Relaxed structures from a DFT study of interstitial Ni at the As core of the 90° Shockley partial in GaAs (F-43m)

They can include metastable forms and reference structures, such as a clean host or a free molecule. Learned potentials proposed many of the starting structures, and made any amorphous part.

The defect in the dipole's cell (As288Ga288Ni), relaxed in r2SCAN:
577
Lattice="19.6274 -19.6999 0.0151 21.968 19.6999 -0.0305 0 0 16.0337" pbc="T T T"
As 20.435 -16.825 0.011
Ga 22.726 -15.997 0.01
As 15.684 -13.533 0.009
As 22.627 -13.539 0.007
Ga 18.005 -12.71 0.011
As 10.981 -10.256 0.018
As 17.971 -10.25 0.007
Ga 20.291 -9.435 0.006
As 20.324 -6.976 0.007
As 27.203 -6.99 0.002
Ga 22.64 -6.154 0.004
Ga 29.507 -6.201 0.023
Ga 8.596 -6.114 0.016
Ga 15.703 -6.14 0
As 36.237 -3.808 -0.003
As 8.503 -3.658 0.016
As 22.757 -3.694 0.004
As 29.569 -3.744 0.022
Ga 3.811 -2.865 0.013
Ga 18.188 -2.868 0.001
Ga 25.073 -2.866 0
As 18.53 -0.424 0
Ga 1.109 0.416 0.021
As 35.465 2.818 0.01
As 21.134 2.87 -0.004
As 14.357 2.999 -0.01
Ga 30.576 3.585 0.041
Ga 23.462 3.707 -0.006
Ga 37.769 3.708 -0.006
Ga 16.638 3.75 -0.001
As 30.606 6.082 0.012
As 16.709 6.185 0.004
As 23.578 6.162 -0.004
Ga 19.002 6.99 -0.003
Ga 25.907 6.979 0
Ga 32.94 6.952 -0.009
As 12.133 9.41 -0.014
As 19.023 9.436 0.002
As 25.946 9.439 -0.004
Ga 14.428 10.207 0.022
Ga 21.319 10.265 -0.007
Ga 28.271 10.265 0.008
As 21.281 12.719 -0.01
As 28.246 12.728 -0.008
Ga 16.691 13.454 -0.006
Ga 23.583 13.544 -0.013
As 23.474 15.999 -0.022
Ga 18.855 16.795 -0.015
As 3.45 -0.415 0.077
Ga 7.909 0.397 0.057
As 14.402 12.648 0.063
Ga 31.885 -3.031 0.238
Ga 13.885 0.617 0.269
As 32.482 -0.673 0.848
Ga 11.642 0.608 1.302
As 34.78 -0.642 1.795
Ga 12.179 -6.049 1.941
As 12.24 -3.567 1.851
Ga 24.309 0.426 1.94
As 10.968 2.93 1.894
Ga 8.705 7.007 1.945
As 16.994 -16.817 2.016
Ga 19.296 -15.984 2.018
As 19.175 -13.532 2.012
As 26.047 -13.508 1.988
Ga 14.475 -12.745 2.013
Ga 21.48 -12.714 2.009
As 14.468 -10.262 2.007
As 21.442 -10.26 2.007
As 28.306 -10.261 1.989
Ga 30.615 -9.514 2.002
Ga 9.818 -9.389 2.025
Ga 16.803 -9.433 2.013
Ga 23.744 -9.434 2.007
As 30.608 -7.087 2.011
As 16.84 -6.965 2.019
As 23.77 -6.981 2.006
As 9.829 -6.897 2.014
Ga 19.177 -6.153 2.012
Ga 26.074 -6.175 2.002
As 5.025 -3.668 2.026
As 19.302 -3.693 2.018
As 26.166 -3.718 2
Ga 35.127 -3.065 2.029
Ga 21.637 -2.859 2.004
Ga 28.469 -2.932 2.016
Ga 14.683 -2.809 1.978
As 28.793 -0.474 1.953
As 21.959 -0.41 1.989
Ga 17.496 0.411 2.03
Ga 39.289 0.43 1.979
As 4.241 2.871 1.999
As 17.712 2.869 2.004
As 24.632 2.873 1.985
Ga 34.16 3.567 2.003
Ga 20.013 3.698 2.003
Ga 27.006 3.673 1.991
Ga 6.494 3.752 1.96
Ga 13.209 3.818 1.967
As 27.087 6.14 1.995
As 34.103 6.07 1.989
As 13.269 6.237 2
As 20.125 6.153 2.002
Ga 29.439 6.936 2.024
Ga 15.573 6.984 2.008
Ga 22.432 6.988 2.001
As 15.58 9.419 2.022
As 22.47 9.446 2
As 29.465 9.426 2.005
Ga 17.871 10.235 2.009
Ga 24.784 10.273 1.999
As 17.835 12.681 2.01
As 24.76 12.733 1.995
Ga 20.118 13.521 1.998
Ga 27.078 13.572 1.999
As 20.01 15.974 1.988
Ga 22.289 16.815 1.982
As 21.97 19.272 1.988
Ga 32.897 -6.323 2.123
Ga 7.346 -2.791 2.063
As 15.208 -0.399 2.059
Ga 4.65 0.423 2.065
As 31.705 2.77 2.116
As 7.033 -0.338 2.202
As 32.871 -3.899 2.253
Ga 31.033 0.401 2.482
As 11.753 -0.361 3.631
Ga 11.191 -2.749 3.911
As 38.102 -0.431 3.926
Ga 27.646 0.403 3.905
Ga 35.731 0.413 3.895
Ga 9.858 3.798 3.924
As 9.846 6.23 3.941
As 20.448 -16.824 4.019
Ga 22.738 -15.995 4.021
As 15.681 -13.541 4.013
As 22.622 -13.545 4.013
Ga 18.005 -12.717 4.013
Ga 24.913 -12.723 4.007
As 10.983 -10.26 4.022
As 17.974 -10.258 4.012
As 24.867 -10.277 4.008
Ga 27.162 -9.481 3.998
Ga 13.307 -9.385 4.002
Ga 20.293 -9.441 4.011
As 20.328 -6.983 4.01
As 27.159 -7.047 4.006
As 13.324 -6.897 3.981
Ga 29.468 -6.338 4.012
Ga 22.641 -6.155 4.007
Ga 15.681 -6.108 4.02
Ga 8.674 -5.999 4.024
As 29.46 -3.922 4.003
As 22.758 -3.699 4.003
As 15.775 -3.642 4.03
As 8.7 -3.492 4.029
Ga 3.786 -2.876 4.019
Ga 25.072 -2.876 3.999
Ga 18.156 -2.849 4.018
As 3.448 -0.422 4.019
As 25.344 -0.422 3.974
Ga 1.134 0.421 3.999
Ga 14.051 0.396 4.046
Ga 20.86 0.421 4.024
As 28.149 2.828 4.017
As 14.281 2.869 3.955
As 21.149 2.872 4.002
As 35.424 2.855 3.993
As 7.574 2.996 3.989
Ga 16.574 3.684 4
Ga 23.48 3.705 3.991
Ga 37.761 3.701 3.978
As 16.678 6.139 4.011
As 23.594 6.166 3.998
Ga 32.943 6.947 4.001
Ga 12.136 7.012 4.003
Ga 18.977 6.96 4.005
Ga 25.924 6.99 3.997
As 12.13 9.439 4.01
As 19.01 9.411 4.009
As 25.969 9.459 3.997
Ga 14.442 10.182 4.041
Ga 21.306 10.251 4.004
Ga 28.301 10.301 4.001
As 21.272 12.705 4.002
As 28.307 12.786 3.995
Ga 16.696 13.467 4.028
Ga 23.572 13.533 3.996
As 23.457 15.987 3.989
Ga 18.862 16.814 3.988
As 36.253 -3.785 4.05
As 18.515 -0.406 4.076
Ga 30.573 3.617 4.113
As 30.597 6.102 4.062
As 14.43 12.607 4.085
Ga 31.672 -3.054 4.241
Ga 8.07 0.607 4.289
As 31.144 -0.648 4.778
Ga 10.308 0.598 5.327
As 28.842 -0.627 5.77
As 34.796 -0.478 5.928
Ga 39.265 0.421 5.938
As 10.939 2.921 5.906
As 16.971 -16.823 6.014
Ga 19.281 -15.995 6.019
As 19.167 -13.539 6.02
As 26.046 -13.506 6.025
Ga 14.515 -12.697 6.017
Ga 21.475 -12.723 6.019
As 21.434 -10.267 6.018
As 28.31 -10.263 6.002
As 14.488 -10.231 6.003
Ga 30.611 -9.489 6.03
Ga 9.818 -9.388 6.024
Ga 16.82 -9.421 6.014
Ga 23.735 -9.445 6.01
As 30.606 -7.06 6.038
As 16.855 -6.962 6.009
As 23.755 -6.995 6.013
As 9.829 -6.898 6.025
Ga 19.189 -6.151 6.013
Ga 26.059 -6.207 6.011
Ga 12.176 -6.049 6.005
As 26.123 -3.76 6.011
As 5.001 -3.698 6.014
As 19.314 -3.696 6.008
As 12.228 -3.563 6.004
Ga 28.422 -3.032 5.987
Ga 21.648 -2.865 6.008
Ga 35.083 -2.946 6.023
Ga 7.307 -2.811 6.013
As 21.979 -0.418 6.015
Ga 24.294 0.438 5.993
As 4.237 2.876 6.014
As 17.687 2.865 6.009
As 24.613 2.883 6.003
Ga 13.229 3.712 5.97
Ga 20.002 3.687 5.999
Ga 26.971 3.697 5.991
Ga 34.246 3.696 6.033
Ga 6.501 3.754 6.019
As 20.12 6.146 6.007
As 13.256 6.161 5.992
As 27.077 6.159 6.008
As 34.16 6.158 6.004
Ga 8.71 6.999 5.963
Ga 15.553 6.955 6.02
Ga 22.429 6.978 6
Ga 29.419 6.98 6.036
As 15.574 9.397 6.045
As 22.467 9.436 6.005
As 29.456 9.456 6.014
Ga 17.869 10.215 6.016
Ga 24.781 10.26 6
As 17.843 12.66 6.02
As 24.751 12.718 5.998
Ga 20.119 13.527 6.006
Ga 27.067 13.549 5.992
As 20.011 15.985 5.998
Ga 22.292 16.825 5.995
As 21.985 19.285 5.971
Ga 32.903 -6.301 6.092
Ga 14.639 -2.779 6.056
As 6.751 -0.402 6.096
Ga 4.472 0.413 6.057
Ga 17.318 0.42 6.071
As 31.916 2.83 6.135
As 32.873 -3.868 6.168
As 14.926 -0.33 6.197
Ga 32.567 0.451 6.421
As 10.199 -0.388 7.636
Ga 10.815 -2.774 7.912
As 25.485 -0.424 7.936
Ga 27.872 0.402 7.898
Ga 35.934 0.398 7.891
Ga 9.873 3.77 7.926
As 20.436 -16.825 8.028
Ga 22.727 -15.997 8.027
As 15.69 -13.525 8.024
As 22.626 -13.539 8.024
Ga 18.011 -12.705 8.026
Ga 24.908 -12.681 8.016
As 10.983 -10.245 8.032
As 17.974 -10.246 8.024
As 24.88 -10.237 8.016
Ga 13.318 -9.41 8.011
Ga 20.294 -9.433 8.022
Ga 27.184 -9.441 8.005
As 20.325 -6.974 8.023
As 27.201 -6.993 8.017
As 13.356 -6.938 7.988
Ga 22.641 -6.154 8.019
Ga 29.506 -6.21 8.034
Ga 8.597 -6.113 8.031
Ga 15.705 -6.136 8.016
As 29.561 -3.755 8.026
As 36.227 -3.793 8.014
As 8.504 -3.658 8.033
As 15.83 -3.681 8.011
As 22.758 -3.694 8.017
Ga 3.813 -2.865 8.032
Ga 18.189 -2.867 8.017
Ga 25.075 -2.867 8.008
As 18.529 -0.423 8.016
As 38.229 -0.434 7.97
Ga 1.11 0.416 8.044
Ga 20.848 0.421 7.999
As 28.165 2.845 7.981
As 35.464 2.839 8.013
As 7.631 2.878 8
As 21.126 2.87 8.006
As 14.357 2.999 8.007
Ga 16.638 3.749 8.017
Ga 23.45 3.71 7.995
Ga 37.773 3.717 8
As 30.602 6.108 8.03
As 9.842 6.204 7.962
As 16.71 6.184 8.024
As 23.577 6.164 8.009
Ga 12.138 6.98 7.994
Ga 19.003 6.988 8.015
Ga 25.905 6.982 8.008
Ga 32.943 6.967 8.007
As 12.133 9.412 8.007
As 19.025 9.434 8.022
As 25.945 9.442 8.009
Ga 14.428 10.207 8.047
Ga 21.32 10.264 8.011
Ga 28.269 10.27 8.016
As 21.282 12.719 8.01
As 28.246 12.732 8.007
Ga 16.687 13.464 8.013
Ga 23.584 13.544 8.005
As 23.476 15.999 7.999
Ga 18.849 16.801 8.002
As 3.45 -0.415 8.098
Ga 7.91 0.397 8.075
Ga 30.561 3.617 8.073
As 14.401 12.649 8.094
Ga 31.874 -3.034 8.222
Ga 13.886 0.618 8.286
As 32.458 -0.642 8.673
Ga 11.643 0.608 9.32
As 34.72 -0.607 9.765
As 12.241 -3.566 9.868
As 10.969 2.93 9.912
As 16.989 -16.814 10.028
Ga 19.293 -15.984 10.033
As 19.174 -13.532 10.029
As 26.048 -13.506 10.005
Ga 14.496 -12.719 10.029
Ga 21.48 -12.715 10.026
As 21.441 -10.261 10.024
As 28.307 -10.257 10.007
As 14.478 -10.243 10.024
Ga 30.615 -9.504 10.022
Ga 9.82 -9.384 10.041
Ga 16.812 -9.422 10.03
Ga 23.742 -9.437 10.024
As 30.604 -7.074 10.032
As 16.845 -6.957 10.035
As 23.765 -6.986 10.023
As 9.83 -6.894 10.031
Ga 26.068 -6.184 10.019
Ga 19.181 -6.149 10.029
Ga 12.18 -6.047 9.959
As 5.026 -3.668 10.044
As 19.305 -3.69 10.034
As 26.149 -3.73 10.015
Ga 28.451 -2.966 10.023
Ga 35.1 -3.028 10.03
Ga 21.64 -2.859 10.02
Ga 14.684 -2.808 9.995
As 28.754 -0.519 9.958
As 21.963 -0.411 10.001
Ga 17.498 0.41 10.048
Ga 24.314 0.423 9.951
Ga 39.27 0.432 9.995
As 4.241 2.872 10.016
As 17.712 2.867 10.02
As 24.598 2.872 9.99
Ga 34.196 3.627 10.012
Ga 20.013 3.697 10.018
Ga 26.952 3.678 9.984
Ga 6.495 3.753 9.977
Ga 13.211 3.818 9.986
As 27.079 6.145 10.005
As 34.132 6.112 9.999
As 13.27 6.237 10.019
As 20.126 6.152 10.019
Ga 8.706 7.011 9.962
Ga 15.573 6.984 10.028
Ga 22.432 6.987 10.016
Ga 29.424 6.966 10.024
As 15.58 9.421 10.045
As 22.472 9.445 10.017
As 29.46 9.446 10.019
Ga 17.87 10.239 10.026
Ga 24.785 10.274 10.014
As 17.832 12.686 10.026
As 24.762 12.733 10.012
Ga 20.116 13.524 10.015
Ga 27.08 13.572 10.016
As 20.005 15.978 10.004
Ga 22.285 16.817 10
As 21.957 19.274 10.006
Ga 32.885 -6.287 10.141
Ga 7.347 -2.791 10.081
As 15.209 -0.399 10.076
Ga 4.652 0.424 10.083
As 31.788 2.826 10.086
As 7.034 -0.338 10.22
As 32.842 -3.848 10.271
Ga 31 0.359 10.292
As 11.755 -0.361 11.649
Ga 11.192 -2.749 11.929
As 38.066 -0.428 11.936
Ga 27.654 0.399 11.925
Ga 35.675 0.422 11.915
Ga 9.859 3.8 11.941
As 20.444 -16.823 12.035
Ga 22.736 -15.994 12.038
As 15.684 -13.54 12.03
As 22.623 -13.543 12.031
Ga 18.006 -12.716 12.032
Ga 24.914 -12.72 12.024
As 10.985 -10.255 12.041
As 17.975 -10.257 12.029
As 24.87 -10.273 12.025
Ga 27.165 -9.473 12.016
Ga 13.311 -9.381 12.021
Ga 20.294 -9.44 12.028
As 20.328 -6.983 12.028
As 27.163 -7.037 12.025
As 13.325 -6.894 11.999
Ga 29.472 -6.314 12.036
Ga 22.641 -6.155 12.025
Ga 15.683 -6.106 12.038
Ga 8.675 -5.999 12.043
As 29.458 -3.892 12.03
As 22.758 -3.699 12.021
As 15.777 -3.641 12.047
As 8.701 -3.493 12.047
Ga 3.785 -2.876 12.036
Ga 25.072 -2.876 12.019
Ga 18.159 -2.849 12.035
As 3.445 -0.422 12.034
As 25.347 -0.422 11.988
Ga 1.129 0.422 12.013
Ga 20.865 0.419 12.04
As 28.077 2.841 12.005
As 14.283 2.869 11.973
As 21.144 2.87 12.019
As 35.426 2.865 12.006
As 7.575 2.998 12.006
Ga 16.577 3.682 12.018
Ga 23.472 3.705 12.01
Ga 30.431 3.749 11.975
Ga 37.762 3.7 11.995
As 16.68 6.137 12.028
As 9.847 6.232 11.958
As 23.592 6.165 12.014
Ga 12.137 7.017 12.02
Ga 18.979 6.959 12.022
Ga 25.921 6.992 12.011
Ga 32.974 6.954 12.018
As 12.129 9.444 12.028
As 19.011 9.411 12.024
As 25.968 9.461 12.014
Ga 21.307 10.25 12.021
Ga 28.299 10.305 12.022
As 21.272 12.706 12.017
As 28.307 12.788 12.014
Ga 16.688 13.481 12.036
Ga 23.573 13.533 12.013
As 23.457 15.987 12.005
Ga 18.849 16.82 12
As 36.236 -3.77 12.05
As 18.519 -0.406 12.093
Ga 14.053 0.395 12.063
As 30.596 6.166 12.074
Ga 14.436 10.198 12.056
As 14.419 12.63 12.099
Ni 31.354 1.626 12.151
Ga 31.65 -2.966 12.265
Ga 8.072 0.609 12.306
As 31.124 -0.561 12.987
Ga 10.309 0.599 13.344
As 28.795 -0.613 13.835
Ga 39.25 0.419 13.947
As 10.941 2.922 13.922
As 16.965 -16.824 14.034
Ga 19.277 -15.997 14.038
As 19.165 -13.541 14.039
As 26.046 -13.504 14.042
Ga 14.512 -12.704 14.034
Ga 21.473 -12.724 14.037
As 21.433 -10.268 14.035
As 28.31 -10.259 14.019
As 14.487 -10.236 14.022
Ga 30.611 -9.481 14.047
Ga 9.82 -9.39 14.046
Ga 16.819 -9.424 14.031
Ga 23.734 -9.446 14.028
As 16.855 -6.964 14.027
As 23.754 -6.996 14.032
As 9.829 -6.9 14.044
Ga 19.188 -6.153 14.03
Ga 26.057 -6.207 14.031
Ga 12.176 -6.05 14.024
As 26.117 -3.761 14.035
As 5 -3.699 14.031
As 19.314 -3.698 14.026
As 12.228 -3.564 14.022
Ga 28.41 -3.023 14.024
Ga 35.091 -2.954 14.047
Ga 21.649 -2.866 14.027
Ga 7.307 -2.811 14.03
As 34.8 -0.501 13.974
As 21.982 -0.419 14.034
Ga 24.299 0.434 14.014
As 4.237 2.877 14.03
As 17.691 2.864 14.028
As 24.603 2.881 14.023
Ga 13.23 3.712 13.986
Ga 20.006 3.686 14.021
Ga 26.951 3.703 14.014
Ga 6.501 3.756 14.035
As 20.121 6.145 14.025
As 34.159 6.139 14.026
As 13.256 6.161 14.007
As 27.069 6.163 14.025
Ga 8.71 7.002 13.98
Ga 15.553 6.958 14.033
Ga 22.431 6.976 14.019
As 22.468 9.434 14.022
As 29.456 9.456 14.036
Ga 17.868 10.218 14.028
Ga 24.782 10.259 14.02
As 17.84 12.664 14.027
As 24.751 12.717 14.015
Ga 20.116 13.528 14.019
Ga 27.066 13.548 14.012
As 20.006 15.986 14.007
Ga 22.288 16.826 14.007
As 21.976 19.286 13.982
As 30.605 -7.049 14.058
Ga 32.894 -6.269 14.107
Ga 14.639 -2.78 14.073
As 6.751 -0.402 14.11
Ga 4.472 0.414 14.071
Ga 17.32 0.419 14.089
Ga 34.253 3.669 14.054
Ga 29.408 6.982 14.075
As 15.574 9.4 14.054
As 32.859 -3.829 14.183
As 14.928 -0.331 14.214
As 31.972 2.719 14.181
Ga 32.617 0.393 14.66
As 10.199 -0.388 15.652
Ga 10.814 -2.774 15.929
Ga 27.859 0.414 15.936
Ga 35.95 0.378 15.926
Ga 9.873 3.77 15.941
Ga 24.909 -12.68 16.034
As 24.88 -10.236 16.034
Ga 13.315 -9.417 16.029
Ga 27.184 -9.438 16.023
As 13.354 -6.944 16.006
As 15.83 -3.684 16.029
As 25.479 -0.422 15.969
As 38.244 -0.441 15.993
Ga 20.849 0.421 16.018
As 7.63 2.878 16.015
As 28.167 2.851 15.988
As 9.841 6.204 15.978
Ga 12.139 6.978 16.008
